Relaxed surfaces of Fe12Si8GeTe3 (P4mm)

Miller indices refer to the conventional cell with roughly a = 5.5 Å, c = 11.9 Å. A slab's termination, or an adsorbate's site, needn't be the most stable one. Unless it was free, the lattice is the bulk crystal's, which may come from another functional.

A (001) slab (24 Fe, 2 Ge, 16 Si and 6 Te atoms), relaxed in RPBE with the first 28 atoms held:
48
Lattice="5.3107 0 0 0 5.489 0 0 0 35.5218" pbc="T T F"
Fe 1.327 1.365 11.727
Fe 3.984 1.365 11.727
Fe 1.327 4.124 11.727
Fe 3.984 4.124 11.727
Si 2.655 0 13.129
Si 0 2.744 13.128
Si 0 0 13.234
Si 2.655 2.744 13.226
Fe 1.329 1.373 14.528
Fe 3.981 1.373 14.528
Fe 1.329 4.116 14.528
Fe 3.981 4.116 14.528
Te 2.655 0 16.273
Te 0 2.744 16.267
Te 2.655 2.744 19.248
Ge 0 0 19.544
Fe 1.323 1.404 21.026
Fe 3.988 1.404 21.026
Fe 1.323 4.085 21.026
Fe 3.988 4.085 21.026
Si 2.655 0 22.364
Si 0 2.744 22.413
Si 0 0 22.455
Si 2.655 2.744 22.497
Fe 1.327 1.365 23.846
Fe 3.984 1.365 23.846
Fe 1.327 4.124 23.846
Fe 3.984 4.124 23.846
Te 2.655 2.745 7.092
Ge 0 0 7.417
Fe 1.327 1.411 8.895
Fe 3.984 1.411 8.895
Fe 1.327 4.078 8.895
Fe 3.984 4.078 8.895
Si 2.655 0 10.239
Si 0 0 10.325
Si 0 2.744 10.288
Si 2.655 2.745 10.376
Si 2.655 0 25.248
Si 0 2.744 25.245
Si 0 0 25.35
Si 2.655 2.745 25.34
Fe 1.33 1.374 26.664
Fe 3.981 1.374 26.664
Fe 1.33 4.115 26.664
Fe 3.981 4.115 26.664
Te 2.655 0 28.424
Te 0 2.745 28.42

A (001) slab (24 Fe, 2 Ge, 16 Si and 6 Te atoms), relaxed in RPBE with the first 24 atoms held:
48
Lattice="5.3107 0 0 0 5.489 0 0 0 35.5218" pbc="T T F"
Te 2.655 2.745 5.842
Ge 0 0 6.167
Fe 1.327 1.411 7.645
Fe 3.984 1.411 7.645
Fe 1.327 4.078 7.645
Fe 3.984 4.078 7.645
Si 2.655 0 8.989
Si 0 2.744 9.038
Si 0 0 9.075
Si 2.655 2.745 9.126
Fe 1.327 1.365 10.477
Fe 3.984 1.365 10.477
Fe 1.327 4.124 10.477
Fe 3.984 4.124 10.477
Si 2.655 0 11.879
Si 0 2.744 11.878
Si 0 0 11.984
Si 2.655 2.744 11.976
Fe 1.329 1.373 13.278
Fe 3.981 1.373 13.278
Fe 1.329 4.116 13.278
Fe 3.981 4.116 13.278
Te 2.655 0 15.023
Te 0 2.744 15.017
Te 2.655 2.744 18.802
Ge 0 0 19.129
Fe 1.329 1.409 20.596
Fe 3.982 1.409 20.596
Fe 1.329 4.08 20.596
Fe 3.982 4.08 20.596
Si 2.655 0 21.936
Si 0 0 22.022
Si 0 2.744 21.98
Si 2.655 2.744 22.072
Fe 1.326 1.365 23.43
Fe 3.985 1.365 23.43
Fe 1.326 4.124 23.43
Fe 3.985 4.124 23.43
Si 2.655 0 24.825
Si 0 2.744 24.824
Si 0 0 24.929
Si 2.655 2.745 24.917
Fe 1.331 1.374 26.25
Fe 3.98 1.374 26.25
Fe 1.331 4.115 26.25
Fe 3.98 4.115 26.25
Te 2.655 0 28.012
Te 0 2.745 28.007

A (001) slab (24 Fe, 2 Ge, 16 Si and 6 Te atoms, net moment 2 μB), relaxed in RPBE with the first 24 atoms held:
48
Lattice="5.3107 0 0 0 5.489 0 0 0 35.5218" pbc="T T F"
Te 2.655 0 5.848
Te 0 2.745 5.852
Fe 1.33 1.374 7.607
Fe 3.981 1.374 7.607
Fe 1.33 4.115 7.607
Fe 3.981 4.115 7.607
Si 0 0 8.922
Si 2.655 2.745 8.932
Si 2.655 0 9.024
Si 0 2.744 9.026
Fe 1.327 1.365 10.426
Fe 3.984 1.365 10.426
Fe 1.327 4.124 10.426
Fe 3.984 4.124 10.426
Si 0 0 11.817
Si 2.655 2.744 11.775
Si 2.655 0 11.908
Si 0 2.744 11.859
Fe 1.323 1.404 13.246
Fe 3.988 1.404 13.246
Fe 1.323 4.085 13.246
Fe 3.988 4.085 13.246
Ge 0 0 14.728
Te 2.655 2.744 15.023
Te 0 2.824 20.15
Te 2.655 5.478 20.149
Fe 1.32 1.397 21.889
Fe 3.991 1.397 21.889
Fe 1.331 4.142 21.92
Fe 3.98 4.142 21.92
Si 0 0.004 23.217
Si 2.655 2.785 23.219
Si 2.655 0.015 23.307
Si 0 2.789 23.312
Fe 1.327 1.392 24.701
Fe 3.984 1.392 24.701
Fe 1.328 4.151 24.732
Fe 3.983 4.151 24.732
Si 0 0.03 26.121
Si 2.655 2.763 26.069
Si 2.655 0.034 26.205
Si 0 2.77 26.155
Fe 1.331 4.104 27.547
Fe 3.98 4.104 27.547
Fe 1.322 1.437 27.555
Fe 3.988 1.437 27.555
Ge 0 0.009 29.031
Te 2.655 2.783 29.356
